Relaxed structures: P63/mmc MoS2(0001) on Pca21 Bi2MoO6(100)

10 cells of MoS2(0001) on 1 of Bi2MoO6(100), with [1-100] along [001]; the film is strained by +1.9% and −0.5% in the plane and +0.2% along its normal. The learned potential PET-MAD placed the film on the substrate, for up to three pairs of terminations. DFT then relaxed up to 6 Å on each side of the interface, with the rest of the substrate held and the rest of the film rigid, and the same atoms of each slab alone.

The interface (28 Bi, 54 Mo, 84 O and 80 S atoms), relaxed in r2SCAN+rVV10:
246
Lattice="5.4732 0 0 0 16.1837 0 0 0 57.6" pbc="T T F"
O 1.388 3.936 7.232
O 3.586 8.004 7.314
O 0.902 16.088 7.345
O 0.733 13.335 7.649
O 3.848 11.896 7.695
O 3.807 5.182 7.926
Bi 5.079 6.893 8.141
Bi 2.241 14.816 8.212
Mo 2.512 4.048 8.512
Mo 5.298 12.094 8.599
Bi 0.128 1.257 8.803
O 2.944 2.338 8.849
Bi 2.868 9.384 8.807
O 0.443 10.417 8.775
O 1.526 4.748 9.832
O 4.346 7.994 9.893
O 1.915 12.646 9.85
O 1.549 16.076 9.914
O 1.623 8.059 10.013
O 4.31 16.15 9.969
O 4.697 12.695 10.175
O 4.221 4.329 10.39
O 0.606 2.365 10.891
O 3.387 10.49 10.886
Bi 2.805 1.182 11.231
Bi 0.122 9.237 11.27
Mo 2.813 12.214 11.3
Mo 0.114 4.093 11.428
Bi 2.712 6.739 11.47
Bi 5.445 14.879 11.499
O 0.563 5.871 11.845
O 3.238 13.934 11.842
O 1.498 11.825 12.417
O 2.051 3.772 12.506
O 1.563 0.031 12.669
O 4.346 8.113 12.672
O 4.282 0.02 12.791
O 1.613 8.12 12.78
O 4.769 3.781 12.979
O 4.203 11.854 13.076
O 0.512 13.889 13.737
O 3.339 5.826 13.807
Bi 0.076 6.828 14.014
Bi 2.755 14.916 13.996
Mo 2.839 4.055 14.062
Bi 0.018 1.268 14.223
Bi 2.813 9.356 14.204
Mo 0.102 12.129 14.157
O 0.602 10.358 14.412
O 3.249 2.294 14.481
O 1.467 4.33 15.142
O 2.032 12.403 15.239
O 4.35 8.064 15.439
O 1.545 16.163 15.427
O 1.613 8.064 15.517
O 4.282 16.163 15.528
O 4.769 12.403 15.717
O 4.203 4.33 15.813
O 0.512 2.294 16.474
O 3.339 10.358 16.544
Bi 2.755 1.268 16.733
Bi 0.076 9.356 16.751
Mo 2.839 12.129 16.799
Mo 0.102 4.055 16.894
Bi 2.813 6.828 16.942
Bi 0.018 14.916 16.96
O 0.602 5.826 17.149
O 3.249 13.889 17.218
O 1.467 11.854 17.879
O 2.032 3.781 17.976
O 1.545 0.02 18.164
O 4.35 8.12 18.176
O 4.282 0.02 18.266
O 1.613 8.12 18.254
O 4.769 3.781 18.454
O 4.203 11.854 18.551
O 0.512 13.889 19.212
O 3.339 5.826 19.281
Mo 2.839 4.055 19.536
Bi 0.076 6.828 19.488
Bi 2.755 14.916 19.47
Mo 0.102 12.129 19.631
Bi 0.018 1.268 19.697
Bi 2.813 9.356 19.679
O 0.602 10.358 19.886
O 3.249 2.294 19.956
O 1.467 4.33 20.616
O 2.032 12.403 20.713
O 4.329 8.031 20.938
O 1.532 16.137 20.933
O 1.604 8.068 21.013
O 4.29 16.16 21.026
O 4.777 12.415 21.18
O 4.224 4.356 21.26
O 0.489 2.262 21.886
O 3.281 10.301 21.853
Bi 2.691 1.295 22.214
Bi 5.44 9.404 22.243
Mo 2.857 12.075 22.26
Mo 0.084 4.009 22.37
Bi 2.821 6.929 22.415
Bi 0.045 14.998 22.456
O 0.642 5.77 22.719
O 3.343 13.818 22.814
O 1.523 11.844 23.342
O 1.998 3.597 23.464
O 1.547 0.033 23.749
O 4.324 8.12 23.719
O 4.255 0.092 23.78
O 1.58 8.187 23.787
O 4.331 11.439 23.775
O 4.693 3.708 23.856
O 0.246 13.835 24.836
Bi 0.083 6.745 24.856
Bi 2.812 14.861 24.884
O 3.158 5.777 25.03
Mo 2.581 4.073 25.086
Mo 5.247 12.132 25.141
Bi 5.009 1.244 25.516
Bi 2.301 9.244 25.573
O 0.992 10.962 25.809
O 3.449 2.7 25.902
O 1.115 4.198 25.973
O 0.787 8.131 26.339
O 4.004 12.29 26.307
O 3.699 16.127 26.366
S 2.849 1.458 28.798
S 0.121 3.066 28.777
S 2.862 4.691 28.767
S 0.111 6.315 28.767
S 2.869 7.952 28.778
S 0.111 9.58 28.806
S 2.857 11.17 28.816
S 0.14 12.788 28.815
S 2.854 14.397 28.801
S 0.142 16.025 28.793
Mo 4.688 1.462 30.333
Mo 1.953 3.08 30.329
Mo 4.689 4.697 30.317
Mo 1.951 6.315 30.304
Mo 4.696 7.938 30.328
Mo 1.948 9.555 30.347
Mo 4.693 14.409 30.339
Mo 1.962 16.028 30.349
Mo 4.69 11.175 30.363
Mo 1.958 12.79 30.364
S 2.861 1.472 31.889
S 0.12 3.085 31.874
S 2.858 4.707 31.863
S 0.128 6.311 31.863
S 2.858 7.92 31.869
S 0.12 9.544 31.898
S 2.855 11.162 31.908
S 0.122 12.801 31.904
S 2.869 14.414 31.899
S 0.122 16.032 31.886
S 4.708 1.463 34.988
S 1.971 3.082 34.988
S 4.708 4.7 34.988
S 1.971 6.318 34.988
S 4.708 7.937 34.988
S 1.971 9.555 34.988
S 4.708 11.173 34.988
S 1.971 12.792 34.988
S 4.708 14.41 34.988
S 1.971 16.028 34.988
Mo 2.876 1.464 36.538
Mo 0.139 3.082 36.538
Mo 2.876 4.7 36.538
Mo 0.139 6.319 36.538
Mo 2.876 7.937 36.538
Mo 0.139 9.555 36.538
Mo 2.876 11.174 36.538
Mo 0.139 12.792 36.538
Mo 2.876 14.41 36.538
Mo 0.139 16.029 36.538
S 4.707 1.463 38.089
S 1.97 3.082 38.089
S 4.707 4.7 38.089
S 1.97 6.319 38.089
S 4.707 7.937 38.089
S 1.97 9.555 38.089
S 4.707 11.174 38.089
S 1.97 12.792 38.089
S 4.707 14.41 38.089
S 1.97 16.029 38.089
S 2.877 1.463 41.202
S 0.141 3.081 41.202
S 2.877 4.699 41.202
S 0.141 6.318 41.202
S 2.877 7.936 41.202
S 0.141 9.555 41.202
S 2.877 11.173 41.202
S 0.141 12.791 41.202
S 2.877 14.41 41.202
S 0.141 16.028 41.202
Mo 4.709 1.462 42.751
Mo 1.973 3.08 42.751
Mo 4.709 4.698 42.751
Mo 1.973 6.317 42.751
Mo 4.709 7.935 42.751
Mo 1.973 9.553 42.751
Mo 4.709 11.172 42.751
Mo 1.973 12.79 42.751
Mo 4.709 14.409 42.751
Mo 1.973 16.027 42.751
S 2.878 1.461 44.301
S 0.142 3.08 44.301
S 2.878 4.698 44.301
S 0.142 6.316 44.301
S 2.878 7.935 44.301
S 0.142 9.553 44.301
S 2.878 11.171 44.301
S 0.142 12.79 44.301
S 2.878 14.408 44.301
S 0.142 16.027 44.301
S 4.695 1.463 47.35
S 1.959 3.081 47.35
S 4.695 4.699 47.35
S 1.959 6.318 47.35
S 4.695 7.936 47.35
S 1.959 9.555 47.35
S 4.695 11.173 47.35
S 1.959 12.791 47.35
S 4.695 14.41 47.35
S 1.959 16.028 47.35
Mo 2.862 1.462 48.9
Mo 0.126 3.08 48.9
Mo 2.862 4.698 48.9
Mo 0.126 6.317 48.9
Mo 2.862 7.935 48.9
Mo 0.126 9.553 48.9
Mo 2.862 11.172 48.9
Mo 0.126 12.79 48.9
Mo 2.862 14.409 48.9
Mo 0.126 16.027 48.9
S 4.695 1.462 50.45
S 1.958 3.081 50.45
S 4.695 4.699 50.45
S 1.958 6.317 50.45
S 4.695 7.936 50.45
S 1.958 9.554 50.45
S 4.695 11.172 50.45
S 1.958 12.791 50.45
S 4.695 14.409 50.45
S 1.958 16.027 50.45

The strained slab of P63/mmc MoS2(0001) alone (40 Mo and 80 S atoms), relaxed in r2SCAN+rVV10:
120
Lattice="5.4732 0 0 0 16.1837 0 0 0 35.84" pbc="T T F"
S 2.864 1.465 7.117
S 0.127 3.083 7.117
S 2.864 4.701 7.117
S 0.128 6.32 7.117
S 2.864 7.938 7.118
S 0.128 9.557 7.117
S 2.865 11.175 7.117
S 0.128 12.793 7.118
S 2.865 14.412 7.117
S 0.127 16.029 7.118
Mo 4.695 1.464 8.667
Mo 1.958 3.083 8.667
Mo 4.695 4.701 8.667
Mo 1.958 6.319 8.667
Mo 4.695 7.938 8.667
Mo 1.959 9.556 8.667
Mo 4.695 11.175 8.667
Mo 1.959 12.793 8.667
Mo 4.695 14.411 8.667
Mo 1.958 16.03 8.667
S 2.862 1.467 10.216
S 0.125 3.085 10.217
S 2.862 4.704 10.217
S 0.125 6.322 10.216
S 2.863 7.94 10.216
S 0.126 9.559 10.216
S 2.862 11.177 10.217
S 0.126 12.796 10.217
S 2.861 14.414 10.216
S 0.125 16.032 10.216
S 4.679 1.464 13.261
S 1.942 3.083 13.261
S 4.679 4.701 13.261
S 1.942 6.319 13.261
S 4.679 7.938 13.261
S 1.942 9.556 13.261
S 4.679 11.174 13.261
S 1.942 12.793 13.261
S 4.679 14.411 13.261
S 1.942 16.029 13.261
Mo 2.847 1.465 14.811
Mo 0.11 3.083 14.811
Mo 2.847 4.701 14.811
Mo 0.11 6.32 14.811
Mo 2.847 7.938 14.811
Mo 0.11 9.556 14.811
Mo 2.847 11.175 14.811
Mo 0.11 12.793 14.811
Mo 2.847 14.412 14.811
Mo 0.11 16.03 14.811
S 4.678 1.464 16.362
S 1.942 3.083 16.362
S 4.678 4.701 16.362
S 1.942 6.32 16.362
S 4.678 7.938 16.362
S 1.942 9.556 16.362
S 4.678 11.175 16.362
S 1.942 12.793 16.362
S 4.678 14.411 16.362
S 1.942 16.03 16.362
S 2.848 1.464 19.475
S 0.112 3.082 19.475
S 2.848 4.701 19.475
S 0.112 6.319 19.475
S 2.848 7.937 19.475
S 0.112 9.556 19.475
S 2.848 11.174 19.475
S 0.112 12.792 19.475
S 2.848 14.411 19.475
S 0.112 16.029 19.475
Mo 4.681 1.463 21.024
Mo 1.944 3.081 21.024
Mo 4.681 4.699 21.024
Mo 1.944 6.318 21.024
Mo 4.681 7.936 21.024
Mo 1.944 9.555 21.024
Mo 4.681 11.173 21.024
Mo 1.944 12.791 21.024
Mo 4.681 14.41 21.024
Mo 1.944 16.028 21.024
S 2.849 1.462 22.574
S 0.113 3.081 22.574
S 2.849 4.699 22.574
S 0.113 6.317 22.574
S 2.849 7.936 22.574
S 0.113 9.554 22.574
S 2.849 11.172 22.574
S 0.113 12.791 22.574
S 2.849 14.409 22.574
S 0.113 16.028 22.574
S 4.666 1.464 25.623
S 1.93 3.082 25.623
S 4.666 4.701 25.623
S 1.93 6.319 25.623
S 4.666 7.937 25.623
S 1.93 9.556 25.623
S 4.666 11.174 25.623
S 1.93 12.793 25.623
S 4.666 14.411 25.623
S 1.93 16.029 25.623
Mo 2.833 1.463 27.173
Mo 0.097 3.081 27.173
Mo 2.833 4.699 27.173
Mo 0.097 6.318 27.173
Mo 2.833 7.936 27.173
Mo 0.097 9.555 27.173
Mo 2.833 11.173 27.173
Mo 0.097 12.791 27.173
Mo 2.833 14.41 27.173
Mo 0.097 16.028 27.173
S 4.666 1.463 28.723
S 1.929 3.082 28.723
S 4.666 4.7 28.723
S 1.929 6.318 28.723
S 4.666 7.937 28.723
S 1.929 9.555 28.723
S 4.666 11.174 28.723
S 1.929 12.792 28.723
S 4.666 14.41 28.723
S 1.929 16.029 28.723

The interface (28 Bi, 54 Mo, 84 O and 80 S atoms), relaxed in r2SCAN+rVV10:
246
Lattice="5.4732 0 0 0 16.1837 0 0 0 57.6" pbc="T T F"
O 1.624 3.781 7.232
O 3.43 8.178 7.339
O 3.705 16.052 7.43
O 3.981 12.137 7.611
O 3.804 5.355 7.941
O 0.824 13.597 7.912
Bi 5.026 7.144 8.071
Bi 5.065 1.064 8.475
Mo 2.658 4.096 8.543
O 0.509 10.443 8.499
Mo 5.419 12.181 8.562
Bi 2.803 9.565 8.846
Bi 2.826 14.689 8.761
O 3.338 2.436 8.94
O 1.557 4.737 9.778
O 1.487 16.095 9.763
O 4.358 8.046 9.892
O 1.954 12.257 9.872
O 1.628 8.136 9.984
O 4.222 16.116 10.081
O 4.722 12.564 10.191
O 4.208 4.489 10.429
O 0.53 2.418 10.798
O 3.418 10.359 11.084
Bi 2.562 1.271 11.159
Bi 0.109 9.263 11.296
Mo 0.1 4.115 11.427
Bi 2.722 6.794 11.426
Mo 2.841 12.104 11.37
Bi 5.439 14.885 11.541
O 3.192 13.905 11.749
O 0.62 5.869 11.843
O 2.038 3.732 12.513
O 1.507 11.815 12.496
O 1.528 0.029 12.655
O 4.361 8.111 12.678
O 4.282 0.02 12.795
O 1.613 8.12 12.784
O 4.769 3.781 12.983
O 4.203 11.854 13.08
O 0.512 13.889 13.741
O 3.339 5.826 13.811
Bi 0.076 6.828 14.018
Bi 2.755 14.916 14
Mo 2.839 4.055 14.066
Bi 0.018 1.268 14.227
Bi 2.813 9.356 14.208
Mo 0.102 12.129 14.161
O 0.602 10.358 14.416
O 3.249 2.294 14.485
O 1.467 4.33 15.146
O 2.032 12.403 15.243
O 4.35 8.064 15.442
O 1.545 16.163 15.431
O 1.613 8.064 15.521
O 4.282 16.163 15.532
O 4.769 12.403 15.721
O 4.203 4.33 15.817
O 0.512 2.294 16.478
O 3.339 10.358 16.548
Bi 2.755 1.268 16.737
Bi 0.076 9.356 16.755
Mo 2.839 12.129 16.803
Mo 0.102 4.055 16.898
Bi 2.813 6.828 16.945
Bi 0.018 14.916 16.964
O 0.602 5.826 17.153
O 3.249 13.889 17.222
O 1.467 11.854 17.883
O 2.032 3.781 17.98
O 1.545 0.02 18.168
O 4.35 8.12 18.18
O 4.282 0.02 18.27
O 1.613 8.12 18.258
O 4.769 3.781 18.458
O 4.203 11.854 18.555
O 0.512 13.889 19.216
O 3.339 5.826 19.285
Mo 2.839 4.055 19.54
Bi 0.076 6.828 19.492
Bi 2.755 14.916 19.474
Mo 0.102 12.129 19.635
Bi 0.018 1.268 19.701
Bi 2.813 9.356 19.683
O 0.602 10.358 19.89
O 3.249 2.294 19.959
O 1.467 4.33 20.621
O 2.032 12.403 20.717
O 4.338 8.025 20.94
O 1.522 16.165 20.886
O 1.627 8.067 21.006
O 4.254 16.156 21.045
O 4.222 4.363 21.216
O 4.772 12.449 21.18
O 3.349 10.306 21.847
O 0.453 2.293 21.993
Bi 2.704 1.279 22.168
Mo 0.103 4.104 22.318
Bi 5.443 9.382 22.281
Mo 2.845 12.067 22.274
Bi 2.829 6.92 22.394
Bi 5.308 14.918 22.53
O 0.654 5.864 22.565
O 3.278 13.76 22.896
O 1.498 11.69 23.304
O 2.022 3.733 23.487
O 1.489 0.05 23.614
O 4.73 3.979 23.845
O 1.613 8.135 23.792
O 4.34 8.07 23.754
O 4.351 11.448 23.832
O 4.216 0.102 23.88
Bi 0.079 6.635 24.83
O 0.641 13.747 24.801
Bi 0.044 1.538 24.88
Mo 2.699 4.008 25.135
Mo 5.403 12.079 25.118
O 3.273 5.722 25.293
Bi 2.291 15.168 25.288
Bi 2.33 9.067 25.618
O 3.537 2.507 25.709
O 1.01 10.805 25.788
O 1.25 4.017 26.07
O 0.857 0.168 26.237
O 0.76 7.986 26.33
O 4.264 12.389 26.345
S 4.773 1.004 28.786
S 2.041 2.613 28.779
S 4.767 4.248 28.765
S 2.033 5.873 28.775
S 4.748 7.489 28.791
S 2.044 9.121 28.818
S 4.778 10.721 28.802
S 2.045 12.353 28.801
S 4.789 13.976 28.809
S 2.06 15.561 28.813
Mo 2.951 1.014 30.342
Mo 0.207 2.631 30.319
Mo 2.937 4.247 30.318
Mo 0.198 5.867 30.319
Mo 2.936 7.479 30.344
Mo 0.198 9.101 30.34
Mo 0.214 12.344 30.347
Mo 0.218 15.584 30.347
Mo 2.951 10.734 30.353
Mo 2.958 13.959 30.361
S 4.783 1.026 31.885
S 2.034 2.637 31.874
S 4.769 4.248 31.864
S 2.026 5.855 31.874
S 4.77 7.475 31.884
S 2.034 9.103 31.89
S 4.781 10.722 31.896
S 2.042 12.343 31.902
S 4.792 13.965 31.902
S 2.05 15.585 31.899
S 2.929 1.013 34.989
S 0.193 2.632 34.989
S 2.929 4.25 34.989
S 0.193 5.869 34.989
S 2.929 7.487 34.989
S 0.193 9.105 34.989
S 2.929 10.724 34.989
S 0.193 12.342 34.989
S 2.929 13.96 34.989
S 0.193 15.579 34.989
Mo 4.761 1.014 36.539
Mo 2.025 2.632 36.539
Mo 4.761 4.25 36.539
Mo 2.025 5.869 36.539
Mo 4.761 7.487 36.539
Mo 2.025 9.106 36.539
Mo 4.761 10.724 36.539
Mo 2.025 12.342 36.539
Mo 4.761 13.961 36.539
Mo 2.025 15.579 36.539
S 2.93 1.014 38.091
S 0.194 2.632 38.091
S 2.93 4.25 38.091
S 0.194 5.869 38.091
S 2.93 7.487 38.091
S 0.194 9.105 38.091
S 2.93 10.724 38.091
S 0.194 12.342 38.091
S 2.93 13.961 38.091
S 0.194 15.579 38.091
S 4.76 1.013 41.204
S 2.023 2.631 41.204
S 4.76 4.25 41.204
S 2.023 5.868 41.204
S 4.76 7.486 41.204
S 2.023 9.105 41.204
S 4.76 10.723 41.204
S 2.023 12.341 41.204
S 4.76 13.96 41.204
S 2.023 15.578 41.204
Mo 2.928 1.012 42.753
Mo 0.191 2.63 42.753
Mo 2.928 4.249 42.753
Mo 0.191 5.867 42.753
Mo 2.928 7.485 42.753
Mo 0.191 9.104 42.753
Mo 2.928 10.722 42.753
Mo 0.191 12.341 42.753
Mo 2.928 13.959 42.753
Mo 0.191 15.577 42.753
S 4.759 1.012 44.302
S 2.022 2.63 44.302
S 4.759 4.248 44.302
S 2.022 5.867 44.302
S 4.759 7.485 44.302
S 2.022 9.103 44.302
S 4.759 10.722 44.302
S 2.022 12.34 44.302
S 4.759 13.959 44.302
S 2.022 15.577 44.302
S 2.942 1.013 47.352
S 0.205 2.631 47.352
S 2.942 4.25 47.352
S 0.205 5.868 47.352
S 2.942 7.487 47.352
S 0.205 9.105 47.352
S 2.942 10.723 47.352
S 0.205 12.342 47.352
S 2.942 13.96 47.352
S 0.205 15.578 47.352
Mo 4.775 1.012 48.902
Mo 2.038 2.63 48.902
Mo 4.775 4.248 48.902
Mo 2.038 5.867 48.902
Mo 4.775 7.485 48.902
Mo 2.038 9.104 48.902
Mo 4.775 10.722 48.902
Mo 2.038 12.34 48.902
Mo 4.775 13.959 48.902
Mo 2.038 15.577 48.902
S 2.943 1.012 50.451
S 0.206 2.631 50.451
S 2.943 4.249 50.451
S 0.206 5.868 50.451
S 2.943 7.486 50.451
S 0.206 9.104 50.451
S 2.943 10.723 50.451
S 0.206 12.341 50.451
S 2.943 13.959 50.451
S 0.206 15.578 50.451

The interface (28 Bi, 54 Mo, 84 O and 80 S atoms), relaxed in r2SCAN+rVV10:
246
Lattice="5.4732 0 0 0 16.1837 0 0 0 60.48" pbc="T T F"
O 0.641 2.631 7.893
O 3.973 4.407 7.939
Bi 2.608 1.427 8.829
Mo 5.419 3.985 8.791
O 0.845 5.534 8.985
Bi 2.945 6.802 9.023
O 1.353 0.148 9.898
O 2.049 3.17 10.038
O 4.317 8.051 10.1
O 3.936 0.397 10.165
O 1.659 8 10.176
O 4.774 3.413 10.382
O 4.006 11.87 10.547
O 0.697 13.583 10.69
O 3.322 5.587 10.757
Bi 2.605 14.966 11.161
Bi 0.158 6.933 11.377
Bi 5.423 1.206 11.514
Mo 2.899 3.902 11.497
Bi 2.876 9.364 11.498
Mo 5.433 12.153 11.483
O 0.657 10.473 11.641
O 3.328 2.275 12.128
O 1.552 4.372 12.504
O 2 12.529 12.653
O 1.579 16.036 12.725
O 4.366 8.083 12.809
O 1.621 8.087 12.868
O 4.278 16.048 12.869
O 4.264 4.445 13.107
O 4.766 12.605 13.084
O 0.501 2.339 13.821
O 3.389 10.415 13.805
Bi 2.804 1.132 14.114
Bi 0.058 9.381 14.127
Mo 2.824 12.169 14.144
Mo 0.102 4.055 14.273
Bi 2.813 6.828 14.32
Bi 0.018 14.916 14.339
O 0.602 5.826 14.527
O 3.249 13.889 14.597
O 1.467 11.854 15.258
O 2.032 3.781 15.355
O 1.545 0.02 15.543
O 4.282 0.02 15.644
O 1.613 8.12 15.633
O 4.35 8.12 15.554
O 4.769 3.781 15.832
O 4.203 11.854 15.929
O 0.512 13.889 16.59
O 3.339 5.826 16.66
Bi 2.755 14.916 16.849
Mo 2.839 4.055 16.915
Bi 0.076 6.828 16.867
Mo 0.102 12.129 17.01
Bi 0.018 1.268 17.076
Bi 2.813 9.356 17.057
O 3.249 2.294 17.334
O 0.602 10.358 17.265
O 1.467 4.33 17.995
O 2.032 12.403 18.092
O 4.35 8.064 18.291
O 1.545 16.163 18.28
O 1.613 8.064 18.37
O 4.282 16.163 18.381
O 4.769 12.403 18.57
O 4.203 4.33 18.667
O 0.512 2.294 19.328
O 3.339 10.358 19.397
Bi 2.755 1.268 19.586
Bi 0.076 9.356 19.604
Mo 0.102 4.055 19.747
Mo 2.839 12.129 19.652
Bi 2.813 6.828 19.795
Bi 0.018 14.916 19.813
O 0.602 5.826 20.002
O 3.249 13.889 20.071
O 1.467 11.854 20.732
O 2.032 3.781 20.829
O 1.545 0.02 21.017
O 4.35 8.12 21.029
O 4.282 0.02 21.119
O 1.613 8.12 21.107
O 4.769 3.781 21.307
O 4.203 11.854 21.404
O 3.339 5.826 22.134
O 0.512 13.889 22.065
Bi 0.034 6.848 22.342
Bi 2.708 14.783 22.324
Mo 2.824 4.057 22.394
Bi 0.061 1.087 22.531
Bi 2.768 9.379 22.536
Mo 0.084 12.152 22.522
O 3.212 2.336 22.834
O 0.647 10.404 22.832
O 1.484 4.451 23.52
O 2.006 12.587 23.609
O 4.34 8.091 23.82
O 1.531 15.974 23.803
O 1.622 8.101 23.873
O 4.309 15.984 23.929
O 4.715 12.497 23.999
O 4.256 4.359 24.157
O 0.578 2.258 24.531
Bi 2.698 1.155 25.109
Mo 0.152 3.891 25.14
O 3.367 10.464 25.097
Bi 0.129 9.341 25.205
Mo 2.669 12.133 25.229
Bi 2.878 6.941 25.293
Bi 5.377 14.946 25.484
O 0.556 5.591 25.873
O 3.443 13.543 26
O 2.109 3.473 26.121
O 1.235 11.867 26.159
O 1.213 0.374 26.494
O 4.373 7.995 26.527
O 4.81 3.192 26.622
O 1.556 8.039 26.576
O 4.103 0.108 26.726
Bi 0.188 6.764 27.645
O 3.584 5.492 27.718
Bi 5.332 1.371 27.828
Mo 2.699 3.925 27.755
O 3.299 2.474 28.59
O 1.203 4.276 28.562
S 4.232 0.896 31.037
S 1.494 2.519 31.038
S 4.242 4.152 31.032
S 1.507 5.774 31.042
S 4.234 7.373 31.018
S 1.502 8.986 31.001
S 4.24 10.61 30.99
S 1.503 12.234 30.987
S 4.24 13.856 31
S 1.496 15.478 31.005
Mo 2.407 10.616 32.537
Mo 5.144 12.231 32.537
Mo 2.405 13.849 32.542
Mo 2.399 0.9 32.573
Mo 5.138 2.524 32.577
Mo 2.405 4.144 32.575
Mo 5.144 5.766 32.578
Mo 2.407 7.387 32.574
Mo 5.144 9 32.55
Mo 5.143 15.461 32.565
S 4.235 0.894 34.118
S 1.498 2.521 34.123
S 4.236 4.144 34.123
S 1.504 5.766 34.125
S 4.242 7.393 34.115
S 1.5 9.014 34.102
S 4.236 10.621 34.088
S 1.5 12.23 34.086
S 4.234 13.836 34.096
S 1.501 15.454 34.108
S 2.389 0.903 37.211
S 5.126 2.522 37.211
S 2.389 4.14 37.211
S 5.126 5.758 37.211
S 2.389 7.377 37.211
S 5.126 8.995 37.211
S 2.389 10.614 37.211
S 5.126 12.232 37.211
S 2.389 13.85 37.211
S 5.126 15.469 37.211
Mo 4.221 0.904 38.761
Mo 1.485 2.522 38.761
Mo 4.221 4.14 38.761
Mo 1.485 5.759 38.761
Mo 4.221 7.377 38.761
Mo 1.485 8.995 38.761
Mo 4.221 10.614 38.761
Mo 1.485 12.232 38.761
Mo 4.221 13.851 38.761
Mo 1.485 15.469 38.761
S 2.39 0.904 40.312
S 5.127 2.522 40.312
S 2.39 4.14 40.312
S 5.127 5.759 40.312
S 2.39 7.377 40.312
S 5.127 8.995 40.312
S 2.39 10.614 40.312
S 5.127 12.232 40.312
S 2.39 13.851 40.312
S 5.127 15.469 40.312
S 4.22 0.903 43.425
S 1.483 2.521 43.425
S 4.22 4.139 43.425
S 1.483 5.758 43.425
S 4.22 7.376 43.425
S 1.483 8.995 43.425
S 4.22 10.613 43.425
S 1.483 12.231 43.425
S 4.22 13.85 43.425
S 1.483 15.468 43.425
Mo 2.388 0.902 44.974
Mo 5.124 2.52 44.974
Mo 2.388 4.139 44.974
Mo 5.124 5.757 44.974
Mo 2.388 7.375 44.974
Mo 5.124 8.994 44.974
Mo 2.388 10.612 44.974
Mo 5.124 12.23 44.974
Mo 2.388 13.849 44.974
Mo 5.124 15.467 44.974
S 4.219 0.901 46.524
S 1.482 2.52 46.524
S 4.219 4.138 46.524
S 1.482 5.756 46.524
S 4.219 7.375 46.524
S 1.482 8.993 46.524
S 4.219 10.612 46.524
S 1.482 12.23 46.524
S 4.219 13.848 46.524
S 1.482 15.467 46.524
S 2.402 0.903 49.573
S 5.138 2.521 49.573
S 2.402 4.14 49.573
S 5.138 5.758 49.573
S 2.402 7.377 49.573
S 5.138 8.995 49.573
S 2.402 10.613 49.573
S 5.138 12.232 49.573
S 2.402 13.85 49.573
S 5.138 15.468 49.573
Mo 4.235 0.902 51.123
Mo 1.498 2.52 51.123
Mo 4.235 4.138 51.123
Mo 1.498 5.757 51.123
Mo 4.235 7.375 51.123
Mo 1.498 8.994 51.123
Mo 4.235 10.612 51.123
Mo 1.498 12.23 51.123
Mo 4.235 13.849 51.123
Mo 1.498 15.467 51.123
S 2.403 0.902 52.673
S 5.139 2.521 52.673
S 2.403 4.139 52.673
S 5.139 5.758 52.673
S 2.403 7.376 52.673
S 5.139 8.994 52.673
S 2.403 10.613 52.673
S 5.139 12.231 52.673
S 2.403 13.849 52.673
S 5.139 15.468 52.673
